Relaxed structures: amorphous Al63Zr30Mg7 oxide

A learned potential made each cell by melting and quenching, and DFT then relaxed it at 0 K.

A cell of the glass, with its volume free (Al24Mg3O61Zr11), relaxed in r2SCAN+rVV10:
99
Lattice="10.3468 0 0 0 10.3468 0 0 0 10.3468" pbc="T T T"
Al 2.997 1.591 0.066
O 10.064 7.397 0.201
Mg 5.708 8.447 0.429
O 6.921 1.738 0.534
O 7.122 6.98 0.52
Al 3.149 4.75 0.712
O 9.431 1.865 0.969
O 7.27 4.597 1.199
O 1.282 4.973 1.214
O 1.45 9.229 1.209
O 8.637 9.216 1.197
Al 5.385 1.133 1.261
O 3.096 3.051 1.317
O 3.651 0.632 1.452
Zr 0.795 2.784 1.562
O 6.065 9.852 1.883
Zr 7.931 2.873 2.052
Zr 10.314 8.117 2.105
O 3.699 5.296 2.365
Al 2.548 10.063 2.406
O 3.712 8.647 2.503
O 9.732 3.837 2.56
Zr 7.233 6.085 2.61
O 1.256 1.067 2.717
O 5.467 2.272 2.715
O 9.256 6.481 2.744
Al 7.897 9.875 2.666
Al 0.4 5.366 2.888
O 1.515 6.921 2.921
O 5.454 7.072 2.872
Al 3.414 6.944 2.955
Zr 3.815 3.472 3.301
Al 5.388 8.876 3.279
O 7.636 1.146 3.377
O 9.616 9.542 3.421
O 1.809 3.525 3.57
O 7.219 4.373 3.642
O 7.207 8.589 3.752
O 2.433 9.941 4.249
Al 6.054 1.495 4.302
Zr 0.487 0.216 4.589
O 5.329 10.152 4.649
O 3.51 7.191 4.732
O 0.135 5.108 4.77
O 4.391 2.06 5.035
O 10.101 2.103 4.981
Al 0.832 3.514 5.037
O 4.046 4.516 5.126
Al 2.52 8.516 5.283
Al 7.574 8.629 5.45
Mg 6.945 4.307 5.533
O 0.817 8.523 5.594
O 7 2.332 5.693
Al 4.451 6.117 5.759
O 6.186 6.061 5.811
O 8.677 7.315 5.854
O 8.678 9.885 6
Al 9.703 5.915 6.086
Al 4.281 0.406 6.151
Al 3.646 3.147 6.335
Zr 8.669 1.496 6.52
O 1.862 3.449 6.456
O 3.453 9.173 6.623
O 6.492 8.382 6.817
O 0.446 0.392 6.871
O 8.361 4.983 6.856
O 3.185 1.514 7.071
Al 7.192 6.689 7.244
O 3.761 6.515 7.343
Zr 10.042 8.565 7.333
O 5.556 0.54 7.428
O 0.379 6.442 7.398
O 9.856 2.833 7.573
O 4.681 3.735 7.69
Zr 1.382 1.856 7.922
Al 3.341 8.12 8.057
Al 5.978 9.351 8.188
O 7.87 1.397 8.332
Al 8.806 4.026 8.325
O 8.489 7.486 8.35
O 6.088 6.118 8.525
Al 4.402 5.326 8.593
Zr 6.039 2.268 8.677
O 1.682 8.136 8.72
O 7.212 3.891 9.026
O 4.618 8.611 9.124
O 9.856 9.641 9.187
O 2.204 0.374 9.327
O 2.721 5.433 9.437
Zr 0.769 6.037 9.44
O 9.738 4.735 9.544
O 7.065 9.388 9.559
Al 1.166 9.434 9.832
O 4.67 1.689 9.935
O 1.542 2.61 9.86
Al 8.385 8.149 10.023
Mg 8.432 0.571 10.094
Al 6.597 5.326 10.066
O 4.867 4.862 10.303

A cell of the glass, with its volume free (Al24Mg2O62Zr12), relaxed in r2SCAN+rVV10:
100
Lattice="10.4648 0 0 0 10.4648 0 0 0 10.4648" pbc="T T T"
Al 7.744 4.236 0.041
Al 4.53 1.458 0.096
O 2.766 1.767 0.059
O 7.158 9.689 0.124
O 6.978 6.978 0.151
Al 4.697 4.589 0.384
Al 8.183 8.256 0.436
O 3.085 8.904 0.421
Zr 0.909 9.024 0.356
O 9.849 0.026 0.732
Zr 9.599 2.043 0.859
O 6.314 4.712 1.107
Zr 0.313 5.287 1.093
O 4.358 6.468 1.077
O 1.477 7.054 1.122
Al 2.316 2.672 1.475
O 0.724 3.352 1.587
O 3.5 3.986 1.564
O 5.058 0.824 1.71
Al 3.934 8.08 1.732
Al 6.375 10.078 1.671
O 8.456 3.586 1.752
Al 6.118 6.542 1.8
O 8.708 8.388 2.147
O 5.649 8.472 2.1
O 0.717 9.2 2.432
O 7.742 0.418 2.484
Al 9.532 10.03 2.502
O 7.664 6.153 2.778
O 10.143 1.262 2.934
O 2.55 1.773 2.963
O 0.152 6.209 2.96
Al 1.306 7.619 2.999
Al 4.231 4.314 3.114
O 5.495 3.055 3.328
O 5.356 5.634 3.317
O 3.032 7.863 3.251
Zr 7.212 4.195 3.371
Zr 4.503 1.287 3.859
Zr 9.029 7.082 3.868
Al 1.063 1.63 3.975
Al 8.068 0.959 4.147
O 8.354 2.678 4.471
O 3.35 4.47 4.54
O 9.081 9.917 4.451
O 3.83 10.028 4.562
O 0.558 7.948 4.766
O 6.421 0.806 4.88
O 9.146 5.193 4.95
Al 3.57 8.32 4.943
O 0.769 3.017 4.989
O 5.252 7.759 5.098
O 1.213 0.339 5.231
Al 9.648 3.536 5.343
O 6.693 4.748 5.388
O 3.538 1.892 5.476
Zr 4.748 5.599 5.545
Al 0.009 9.542 5.483
O 3.021 6.773 5.699
O 8.13 7.469 5.679
Al 2.847 0.334 6.057
Mg 2.516 3.58 6.134
Zr 6.519 8.398 6.424
Al 6.579 1.121 6.615
O 2.85 9.025 6.57
Zr 7.998 5.529 6.767
Zr 1.392 7.172 6.808
O 1.328 5.192 6.925
O 8.293 0.993 7.047
O 4.34 4.298 6.984
O 10.406 8.889 7.106
O 9.137 3.663 7.161
O 6.19 6.538 7.226
O 5.875 10.133 7.286
O 6.408 2.59 7.567
O 9.654 6.414 7.711
O 2.992 0.738 7.797
O 1.704 2.894 7.82
Al 8.161 2.396 8.082
Al 9.343 8.088 8.234
Al 5.372 3.861 8.336
O 7.648 8.538 8.283
Zr 0.453 4.276 8.498
O 2.055 7.631 8.691
Zr 3.294 9.393 8.701
O 6.995 4.862 8.82
O 5.104 8.15 8.852
Al 1.76 1.53 8.957
Al 5.984 6.565 9.084
Al 6.25 9.556 9.051
O 4.579 5.444 9.306
O 1.428 10.246 9.356
O 4.898 0.124 9.564
O 0.203 2.314 9.622
O 8.071 2.558 9.846
O 5.02 3.04 9.929
O 1.604 4.999 10
O 9.69 8.073 9.974
Mg 2.883 6.516 10.06
O 9.396 4.947 10.177

A cell of the glass, with its volume free (Al24Mg3O61Zr11), relaxed in r2SCAN+rVV10:
99
Lattice="10.3704 0 0 0 10.3704 0 0 0 10.3704" pbc="T T T"
Zr 9.02 3.108 0.012
O 9.772 1.076 0.312
Al 6.063 2.037 0.446
O 5.025 3.47 0.358
O 2.507 2.105 0.533
O 6.316 9.183 0.644
Al 9.76 9.702 0.756
O 1.255 9.807 0.799
O 10.199 4.888 0.858
O 2.525 5.065 1.127
Al 4.236 4.677 1.359
O 7.443 6.476 1.369
O 3.469 8.928 1.497
O 8.118 3.662 1.794
Al 8.805 5.459 1.942
O 6.464 1.428 2.008
O 4.822 6.137 2.12
O 8.738 9.391 2.107
Al 2.537 2.495 2.253
Al 2.202 9.925 2.326
Zr 6.86 9.827 2.585
O 3.895 3.534 2.72
O 10.046 6.575 2.744
Al 4.054 7.742 2.745
Zr 1.383 5.541 2.8
O 1.098 3.276 2.894
Al 6.433 6.425 2.996
O 2.779 1.008 3.109
Al 7.546 2.499 3.066
O 2.334 7.291 3.051
O 5.825 8.112 3.184
O 7.999 5.661 3.624
O 1.005 9.575 3.571
O 8.172 0.886 3.678
Mg 9.486 9.731 3.934
O 6.285 3.145 4.192
O 8.757 3.135 4.278
Al 0.112 3.248 4.355
O 2.711 5.19 4.419
O 3.667 8.78 4.362
Al 9.523 6.642 4.515
Zr 4.457 4.097 4.613
O 5.73 5.636 4.564
O 8.555 8.165 4.643
Al 1.905 8.457 4.606
O 0.227 4.99 4.702
O 6.246 10.181 4.732
Mg 2.314 1.071 5.073
Zr 7.579 4.491 5.298
O 0.783 7.294 5.264
Al 7.559 0.856 5.36
Al 5.062 9.087 5.384
O 0.639 2.044 5.498
O 3.759 2.37 5.774
O 8.912 10.28 5.972
O 8.668 6.183 6.093
O 1.75 9.754 6.113
Zr 1.832 5.766 6.165
O 5.912 7.817 6.267
O 6.724 1.767 6.576
O 3.823 4.89 6.614
Zr 8.002 8.249 6.667
O 4.347 10.158 6.706
Al 4.99 1.476 6.784
Al 0.098 10.085 6.847
O 9.034 3.747 6.903
O 1.523 3.926 6.975
O 6.471 4.793 7.007
O 3.092 7.401 6.972
Al 0.152 2.781 7.17
Al 3.196 3.363 7.42
Zr 5.135 6.317 7.415
O 9.908 8.537 7.435
Al 2.966 9.165 7.518
Al 8.908 5.398 7.788
O 0.015 1.129 7.857
O 4.873 2.72 8.063
Mg 6.911 3.195 8.114
O 0.246 6.038 8.196
O 8.006 6.903 8.236
O 2.664 1.754 8.31
O 6.792 9.168 8.487
O 1.539 9.414 8.731
Al 0.273 7.81 8.876
O 3.049 4.164 9.099
O 3.907 9.001 9.123
O 0.395 3.169 9.2
O 8.262 4.51 9.204
O 5.528 6.603 9.3
Al 5.467 9.761 9.527
Zr 1.195 1.104 9.559
Al 3.839 2.496 9.628
O 7.383 2.133 9.718
Zr 1.366 5.027 9.776
O 1.651 7.172 9.945
O 4.904 0.993 10.003
Zr 7.237 7.554 9.967
O 9.409 8.347 10.071
Al 2.57 8.655 10.277

A cell of the glass, with its volume free (Al24Mg3O63Zr12), relaxed in r2SCAN+rVV10:
102
Lattice="10.5287 0 0 0 10.5287 0 0 0 10.5287" pbc="T T T"
Zr 6.43 1.015 0.068
Al 4.564 3.397 0.144
Zr 9.036 2.752 0.174
O 0.271 3.674 0.426
O 2.04 6.383 0.38
O 4.552 7.949 0.4
O 2.906 3.849 0.463
Al 8.937 9.647 0.546
O 7.211 9.56 0.646
O 7.758 4.212 0.949
O 1.299 10.066 0.893
Al 3.076 10.348 0.914
O 4.9 0.124 0.99
O 9.954 6.809 1.28
O 5.53 2.629 1.399
Al 1.63 2.743 1.382
O 7.801 1.697 1.493
Al 2.611 5.336 1.666
O 6.583 6.812 1.71
O 2.919 1.462 1.782
Zr 5.648 8.761 1.867
O 9.528 9.646 2.203
Al 7.197 3.165 2.443
O 3.582 9.371 2.408
Al 0.565 10.483 2.42
O 1.673 4.124 2.608
O 4.099 5.225 2.61
O 0.412 1.675 2.653
Zr 4.654 1.166 2.985
Zr 10.36 7.622 2.955
O 2.01 6.797 3.133
O 6.199 10.389 3.258
Zr 5.684 5.882 3.444
O 7.326 4.826 3.55
Al 2.698 8.4 3.551
O 1.132 9.255 3.574
Mg 8.1 9.915 3.618
O 8.648 2.937 3.703
O 5.535 7.82 3.7
O 6.007 2.534 3.804
O 8.641 8.013 3.929
Al 10.204 2.024 4.283
O 10.335 6.063 4.271
Zr 1.625 5.012 4.403
O 3.574 0.815 4.733
O 8.929 0.753 4.792
O 0.146 3.674 4.935
Zr 8.914 4.773 4.854
O 3.625 8.447 5.025
Zr 7.291 1.989 5.26
O 0.982 1.221 5.481
O 2.818 3.699 5.494
Al 5.311 7.898 5.494
O 5.462 6.045 5.669
Al 8.587 7.994 5.676
O 6.951 8.658 5.732
Al 2.585 1.997 5.967
Al 3.623 9.983 6.038
O 1.974 6.063 6.216
O 9.957 8.968 6.202
O 8.351 3.374 6.3
O 8.461 6.349 6.337
Al 0.564 10.291 6.359
O 6.694 0.673 6.649
O 2.047 9.341 6.644
O 5.815 3.003 6.73
O 4.941 9.029 6.95
Al 5.474 4.752 7.01
O 3.78 0.996 7.11
Al 2.398 4.525 7.183
Al 1.96 7.581 7.162
Al 6.718 9.555 7.302
O 1.922 2.784 7.648
Al 5.456 1.543 7.755
O 3.979 4.793 7.857
O 8.143 8.557 7.898
Al 8.005 3.498 8.025
O 6.969 4.961 8.04
Al 7.735 6.684 7.996
O 0.482 7.501 8.126
Al 9.872 8.864 8.135
O 0.189 10.472 8.117
O 3.21 7.402 8.377
O 9.619 3.336 8.736
O 1.395 5.001 8.719
Mg 2.946 1.407 8.845
O 5.966 10.403 8.811
O 6.24 7.25 8.901
Al 0.854 3.331 9.108
Zr 4.525 8.668 9.124
O 7.37 2.344 9.237
O 4.74 2.14 9.391
O 8.729 6.195 9.421
Mg 3.344 5.726 9.493
O 3.116 10.127 9.646
Al 0.562 0.149 9.868
O 1.382 1.764 9.973
Zr 0.231 6.535 9.958
O 10.001 8.785 9.962
O 5.125 5.008 10.329
O 9.469 0.698 10.437
Zr 6.87 5.894 10.516

A cell of the glass, with its volume free (Al24Mg3O61Zr11), relaxed in r2SCAN+rVV10:
99
Lattice="10.4525 0 0 0 10.4525 0 0 0 10.4525" pbc="T T T"
O 6.614 6.431 0.096
O 2.865 0.395 0.194
O 6.17 9.304 0.245
Al 0.35 2.917 0.316
O 9.24 0.879 0.382
O 4.47 3.817 0.598
O 0.957 8.195 0.629
O 1.712 3.974 0.803
Al 7.089 7.969 0.792
O 8.795 8.095 0.758
Zr 2.792 8.744 0.781
Al 7.177 4.944 0.932
O 4.144 7.257 1.083
Al 6.049 0.33 1.232
Al 3.143 0.933 1.834
O 8.726 5.026 1.782
Mg 9.773 6.734 1.795
O 10.372 2.46 1.949
Al 8.983 1.167 2.163
O 4.597 10.414 2.221
O 7.426 0.217 2.294
O 6.067 4.961 2.309
Al 4.73 3.65 2.36
Al 2.006 4.544 2.539
O 6.659 7.805 2.508
O 2.198 10.037 2.607
O 3.144 2.417 2.724
O 0.671 5.687 2.717
O 3.63 5 2.867
Zr 5.016 6.588 2.916
O 9.681 10.287 3.14
O 5.726 2.502 3.152
Zr 9.73 3.986 3.205
O 8.442 2.465 3.432
O 9.198 7.514 3.53
Zr 7.991 9.046 3.603
O 3.406 7.828 3.74
Al 0.82 10.016 3.726
O 1.433 3.67 4.013
Zr 4.089 9.701 4.14
Al 6.945 2.822 4.312
Al 2.564 2.293 4.526
Mg 0.336 6.788 4.462
O 5.954 9.218 4.526
O 1.31 0.959 4.628
O 0.823 8.749 4.936
O 5.025 6.383 4.997
O 3.8 1.01 5.126
O 9.852 4.658 5.163
O 7.146 4.336 5.262
O 1.915 5.987 5.369
Al 3.377 7.005 5.455
O 6.942 1.566 5.562
O 4.484 3.394 5.84
Al 1.132 4.407 5.794
O 8.193 9.236 5.785
Al 8.415 5.414 6.092
O 3.834 8.732 6.161
Al 0.995 1.158 6.338
O 1.733 2.747 6.263
O 9.603 6.85 6.298
Zr 6.234 8.335 6.437
O 9.841 0.484 6.59
Al 7.992 0.555 6.593
Zr 5.455 4.951 6.626
O 7.043 6.526 6.561
Zr 5.138 1.614 6.665
Zr 10.229 8.611 6.685
O 3.749 6.271 7.13
O 6.465 10.329 7.301
O 1.593 7.913 7.545
O 0.961 4.929 7.569
O 1.645 0.169 7.712
O 8.529 4.546 7.66
Al 2.924 9.234 7.681
Al 2.125 6.233 7.901
O 4.014 0.378 8.031
O 6.16 2.844 7.955
O 8.354 1.589 8.146
O 5.676 8.107 8.323
Al 9.976 4.961 8.602
Al 7.904 3.224 8.71
O 5.288 4.989 8.687
O 9.728 9.153 8.702
Al 2.715 1.24 9.04
O 3.527 2.825 9.005
Zr 9.894 0.707 9.052
Mg 5.575 10.076 9.056
O 3.365 8.565 9.314
O 1.079 1.846 9.549
O 2.813 5.792 9.491
O 10.108 6.376 9.516
Zr 4.778 6.747 9.479
O 9.633 3.55 9.627
Al 5.389 3.029 9.667
Al 10.031 8.003 9.99
Al 3.03 4.16 10.084
O 7.055 3.631 10.229
O 5.616 1.343 10.319

A cell of the glass, with its volume free (Al24Mg2O62Zr12), relaxed in r2SCAN+rVV10:
100
Lattice="10.5068 0 0 0 10.5068 0 0 0 10.5068" pbc="T T T"
O 6.883 1.231 0.075
O 5.006 9.566 0.16
Al 3.367 9.023 0.368
O 2.338 0.022 0.475
O 9.865 1.421 0.594
O 6.022 3.781 0.996
O 8.236 5.598 0.997
Mg 6.31 5.736 0.991
O 8.757 9.192 0.966
Al 5.727 0.344 1.081
O 3.781 5.305 1.335
O 2.663 2.988 1.545
Zr 1.815 4.873 1.585
O 0.166 6.11 1.551
O 4.551 1.535 1.667
O 0.014 3.548 1.658
Al 4.42 3.469 1.696
O 2.986 7.968 1.722
Al 2.726 1.169 1.863
O 5.893 7.056 2.317
Al 10.036 1.843 2.379
Al 9.343 9.306 2.622
O 6.195 10.049 2.567
Zr 9.126 4.92 2.742
O 1.161 1.311 2.842
O 0.418 8.868 3.02
Al 2.107 8.86 3.008
O 8.996 0.485 3.065
Zr 4.085 6.568 3.141
Al 6.526 8.428 3.15
O 3.159 10.291 3.066
O 4.722 4.14 3.332
O 9.168 2.953 3.566
O 2.343 5.276 3.616
O 6.461 2.033 3.721
O 8.223 8.364 3.737
O 7.433 4.901 3.752
Zr 4.94 0.331 4.161
Al 6.236 3.719 4.165
Al 7.919 1.218 4.264
O 2.604 7.737 4.257
O 3.52 1.891 4.449
O 10.261 5.369 4.384
O 5.317 8.496 4.436
Al 1.786 1.439 4.486
O 1.328 3.078 5.008
O 4.627 6.055 5.035
Zr 3.462 3.941 5.05
O 6.756 0.105 5.23
Zr 1.403 6.493 5.27
Zr 9.928 3.597 5.476
Al 8.545 8.134 5.484
O 8.932 1.673 5.643
O 1.15 0.358 5.682
O 5.453 3.477 5.751
Al 5.438 7.391 5.854
O 10.068 7.437 6.012
O 3.973 10.335 5.991
O 7.221 7.074 6.107
O 2.494 5.159 6.288
O 8.727 9.589 6.485
O 8.321 4.255 6.683
Zr 10.15 0.515 6.891
O 2.175 7.817 6.946
Al 3.759 1.198 7.098
O 3.197 2.851 7.053
O 0.299 5.199 7.17
Zr 6.948 0.057 7.271
Al 7.37 5.657 7.261
O 5.051 8.374 7.318
Al 3.38 9.104 7.288
O 10.425 2.664 7.363
Al 5.543 3.36 7.534
O 5.45 1.468 7.589
O 5.673 5.284 7.551
Al 10.013 6.714 7.593
Zr 1.742 3.969 8.038
Al 8.701 3.068 8.08
O 2.818 0.144 8.15
O 8.385 1.224 8.161
O 8.525 6.331 8.447
O 7.033 3.327 8.591
Al 2.13 7.138 8.596
O 2.964 5.606 8.738
O 7.278 9.437 8.895
O 0.055 10.374 8.887
O 0.422 7.132 9.047
Al 4.677 5.354 9.055
O 4.71 3.545 9.232
Mg 5.7 8.304 9.289
O 3.123 8.365 9.278
Al 1.641 0.505 9.423
O 1.468 2.248 9.423
O 9.349 3.749 9.589
O 5.584 6.517 9.919
Zr 8.701 0.013 10.053
Al 6.241 2.846 10.068
O 1.08 4.607 10.082
Zr 9.746 5.736 10.23
Al 0.167 2.929 10.451
